Relaxed structures from a DFT study of CCN adsorbed on Al-terminated Al3Ti(110)

They can include metastable forms and reference structures, such as a clean host or a free molecule. Learned potentials proposed many of the starting structures, and made any amorphous part.

A slab (Al66C2NTi18), relaxed in rev-vdW-DF2 with the first 48 atoms held:
87
Lattice="10.842 0 0 -2.7105 12.9145 0 0 0 22.5" pbc="T T F"
Al 1.355 2.152 6
Al 4.066 2.152 6
Al 6.776 2.152 6
Al 9.487 2.152 6
Al -1.355 6.457 6
Al 1.355 6.457 6
Al 4.066 6.457 6
Al 6.776 6.457 6
Al -1.355 10.762 6
Al 1.355 10.762 6
Al 4.066 10.762 6
Al 6.776 10.762 6
Al 0 0 7.355
Ti 2.711 0 7.355
Al 5.421 0 7.355
Ti 8.132 0 7.355
Ti 0 4.305 7.355
Al 2.71 4.305 7.355
Ti 5.421 4.305 7.355
Al 8.132 4.305 7.355
Al 0 8.61 7.355
Ti 2.711 8.61 7.355
Al 5.421 8.61 7.355
Ti 8.131 8.61 7.355
Al 1.355 2.152 8.71
Al 4.066 2.152 8.71
Al 6.776 2.152 8.71
Al 9.487 2.152 8.71
Al -1.355 6.457 8.71
Al 1.355 6.457 8.71
Al 4.066 6.457 8.71
Al 6.776 6.457 8.71
Al -1.355 10.762 8.71
Al 1.355 10.762 8.71
Al 4.066 10.762 8.71
Al 6.776 10.762 8.71
Ti 0 0 10.066
Al 2.711 0 10.066
Ti 5.421 0 10.066
Al 8.132 0 10.066
Al 0 4.305 10.066
Ti 2.71 4.305 10.066
Al 5.421 4.305 10.066
Ti 8.132 4.305 10.066
Ti 0 8.61 10.066
Al 2.711 8.61 10.066
Ti 5.421 8.61 10.066
Al 8.131 8.61 10.066
Al 6.768 2.15 11.414
Al 1.366 2.152 11.412
Al 4.055 2.151 11.413
Al 9.495 2.15 11.413
Al -1.354 6.464 11.406
Al 1.355 6.457 11.408
Al 4.064 6.451 11.406
Al 6.776 6.457 11.405
Al -1.346 10.771 11.437
Al 1.346 10.769 11.436
Al 4.061 10.76 11.404
Al 6.781 10.761 11.404
Ti 5.42 12.91 12.746
Ti 2.71 0.006 12.842
Ti -0.002 4.311 12.792
Ti 5.422 4.305 12.787
Ti 2.713 8.604 12.789
Ti 8.128 8.612 12.785
Al 2.711 4.29 12.931
Al -0.001 8.612 12.913
Al 2.743 12.913 12.885
Al 8.098 12.911 12.884
Al 8.13 4.314 12.972
Al 5.421 8.606 12.967
Al 6.82 2.13 14.07
Al 9.442 2.13 14.068
Al 1.214 2.212 14.068
Al 4.206 2.211 14.068
Al 1.356 6.457 14.065
Al 4.066 6.46 14.061
Al 6.775 6.46 14.059
Al 9.484 6.457 14.063
Al -1.488 10.662 14.121
Al 1.487 10.662 14.12
Al 4.107 10.784 14.057
Al 6.732 10.783 14.06
N 2.709 1.297 14.972
C 0 11.666 15.019
C 2.71 0.037 15.164

A slab (Al66C2NTi18), relaxed in rev-vdW-DF2 with the first 48 atoms held:
87
Lattice="10.842 0 0 -2.7105 12.9145 0 0 0 22.5" pbc="T T F"
Al 1.355 2.152 6
Al 4.066 2.152 6
Al 6.776 2.152 6
Al 9.487 2.152 6
Al -1.355 6.457 6
Al 1.355 6.457 6
Al 4.066 6.457 6
Al 6.776 6.457 6
Al -1.355 10.762 6
Al 1.355 10.762 6
Al 4.066 10.762 6
Al 6.776 10.762 6
Al 0 0 7.355
Ti 2.711 0 7.355
Al 5.421 0 7.355
Ti 8.132 0 7.355
Ti 0 4.305 7.355
Al 2.71 4.305 7.355
Ti 5.421 4.305 7.355
Al 8.132 4.305 7.355
Al 0 8.61 7.355
Ti 2.711 8.61 7.355
Al 5.421 8.61 7.355
Ti 8.131 8.61 7.355
Al 1.355 2.152 8.71
Al 4.066 2.152 8.71
Al 6.776 2.152 8.71
Al 9.487 2.152 8.71
Al -1.355 6.457 8.71
Al 1.355 6.457 8.71
Al 4.066 6.457 8.71
Al 6.776 6.457 8.71
Al -1.355 10.762 8.71
Al 1.355 10.762 8.71
Al 4.066 10.762 8.71
Al 6.776 10.762 8.71
Ti 0 0 10.066
Al 2.711 0 10.066
Ti 5.421 0 10.066
Al 8.132 0 10.066
Al 0 4.305 10.066
Ti 2.71 4.305 10.066
Al 5.421 4.305 10.066
Ti 8.132 4.305 10.066
Ti 0 8.61 10.066
Al 2.711 8.61 10.066
Ti 5.421 8.61 10.066
Al 8.131 8.61 10.066
Al 6.773 2.15 11.411
Al 1.346 2.181 11.405
Al 4.064 2.171 11.416
Al 9.477 2.161 11.402
Al 1.36 6.447 11.405
Al 4.08 6.433 11.4
Al -1.355 6.452 11.412
Al 6.787 6.451 11.412
Al 4.071 10.755 11.396
Al 6.789 10.758 11.403
Al 1.362 10.729 11.457
Al -1.336 10.799 11.485
Ti 2.707 0.112 12.669
Al 10.786 0.025 12.812
Ti -0.012 4.301 12.795
Ti 5.419 4.287 12.799
Ti 2.79 8.549 12.756
Ti 8.189 8.652 12.829
Ti 5.384 12.886 12.773
Al 0.034 8.591 12.939
Al 5.503 8.552 12.929
Al 2.706 4.279 12.954
Al 8.124 4.311 12.977
Al 2.685 12.797 13.046
Al 4.214 10.666 14.04
Al 6.76 2.095 14.063
Al 9.397 2.131 14.055
Al 1.174 2.206 14.104
Al 4.11 2.199 14.137
Al 1.386 6.447 14.061
Al 4.109 6.429 14.054
Al -1.318 6.462 14.071
Al 6.821 6.451 14.079
Al 6.852 10.787 14.051
Al -1.231 11.092 14.3
C 1.064 12.035 14.31
Al 1.633 10.198 14.355
N 2.596 1.164 14.734
C -0.05 12.697 14.874
